Relaxed structures from a DFT study of CH3 adsorbed on Rh(111) precovered with 1.3 acac per nm²

They can include metastable forms and reference structures, such as a clean host or a free molecule. Learned potentials proposed many of the starting structures, and made any amorphous part.

A slab (C11H17O4Rh100), relaxed in rev-vdW-DF2 with the first 50 atoms held:
132
Lattice="13.4753 0 0 -6.7377 11.67 0 0 0 25" pbc="T T F"
Rh 0 1.556 6
Rh 2.695 1.556 6
Rh 5.39 1.556 6
Rh 8.085 1.556 6
Rh 10.78 1.556 6
Rh -1.347 3.89 6
Rh 1.348 3.89 6
Rh 4.043 3.89 6
Rh 6.738 3.89 6
Rh 9.433 3.89 6
Rh -2.695 6.224 6
Rh 0 6.224 6
Rh 2.695 6.224 6
Rh 5.39 6.224 6
Rh 8.085 6.224 6
Rh -4.043 8.558 6
Rh -1.347 8.558 6
Rh 1.348 8.558 6
Rh 4.043 8.558 6
Rh 6.738 8.558 6
Rh -5.39 10.892 6
Rh -2.695 10.892 6
Rh 0 10.892 6
Rh 2.695 10.892 6
Rh 5.39 10.892 6
Rh 1.348 0.778 8.2
Rh 4.043 0.778 8.2
Rh 6.738 0.778 8.2
Rh 9.433 0.778 8.2
Rh 12.128 0.778 8.2
Rh 0 3.112 8.2
Rh 2.695 3.112 8.2
Rh 5.39 3.112 8.2
Rh 8.085 3.112 8.2
Rh 10.78 3.112 8.2
Rh -1.347 5.446 8.2
Rh 1.348 5.446 8.2
Rh 4.043 5.446 8.2
Rh 6.738 5.446 8.2
Rh 9.433 5.446 8.2
Rh -2.695 7.78 8.2
Rh 0 7.78 8.2
Rh 2.695 7.78 8.2
Rh 5.39 7.78 8.2
Rh 8.085 7.78 8.2
Rh -4.043 10.114 8.2
Rh -1.347 10.114 8.2
Rh 1.348 10.114 8.2
Rh 4.043 10.114 8.2
Rh 6.738 10.114 8.2
Rh 4.045 2.337 10.35
Rh -1.349 6.997 10.345
Rh -4.041 11.664 10.349
Rh 10.785 0.005 10.392
Rh 1.342 2.333 10.35
Rh 6.742 2.337 10.351
Rh 9.437 2.339 10.37
Rh 12.109 2.318 10.366
Rh -0.003 4.666 10.355
Rh 2.691 4.679 10.357
Rh 5.4 4.676 10.355
Rh 8.108 4.667 10.422
Rh 10.783 4.661 10.358
Rh 1.32 7 10.412
Rh 4.039 7.006 10.353
Rh 6.75 7.003 10.377
Rh 9.429 6.975 10.397
Rh -2.695 9.328 10.357
Rh 0.009 9.332 10.365
Rh 2.694 9.334 10.369
Rh 5.407 9.32 10.391
Rh 8.087 9.325 10.357
Rh -6.723 11.652 10.388
Rh -1.373 11.652 10.401
Rh 1.347 11.669 10.353
Rh 8.056 1.545 12.513
Rh 0.01 1.576 12.514
Rh 2.706 1.612 12.512
Rh 5.389 1.577 12.526
Rh -1.318 3.873 12.543
Rh 1.371 3.893 12.515
Rh 4.05 3.902 12.528
Rh 6.716 3.879 12.525
Rh 2.692 6.223 12.525
Rh 5.359 6.215 12.516
Rh -2.67 6.295 12.535
Rh -4.032 8.57 12.535
Rh -1.324 8.601 12.503
Rh 4.039 8.56 12.525
Rh -0.005 10.903 12.526
Rh 2.687 10.886 12.525
Rh 5.399 10.888 12.524
Rh 10.787 1.544 12.604
Rh -0.017 6.228 12.599
Rh 8.091 6.226 12.584
Rh -2.715 10.92 12.608
Rh -5.387 10.973 12.557
Rh 9.448 3.878 12.691
Rh 1.359 8.576 12.661
Rh 6.742 8.566 12.726
O -1.466 5.917 14.263
O -4.176 10.594 14.259
C -1.684 4.563 14.492
C -4.369 9.236 14.494
O 10.519 1.863 14.609
C 10.332 4.271 14.633
O 7.883 6.522 14.61
C 1.317 8.513 14.745
C 7.653 8.923 14.663
C 9.797 2.951 14.811
C 7.138 7.594 14.826
H 9.736 5.092 15.055
H 0.414 7.977 15.073
H 2.216 7.987 15.099
H 1.308 9.547 15.12
H 7.068 9.731 15.124
H 7.947 1.911 15.207
H 0.311 4.202 15.239
H 5.312 6.509 15.205
H -2.355 8.913 15.207
C -0.731 3.965 15.503
C -3.389 8.665 15.495
C 8.528 2.761 15.604
H -0.854 2.876 15.557
H 7.905 3.666 15.602
C 5.878 7.359 15.621
H -3.49 7.575 15.563
H 5.233 8.248 15.647
H -0.944 4.4 16.498
H -3.587 9.111 16.487
H 8.804 2.514 16.644
H 6.165 7.092 16.654
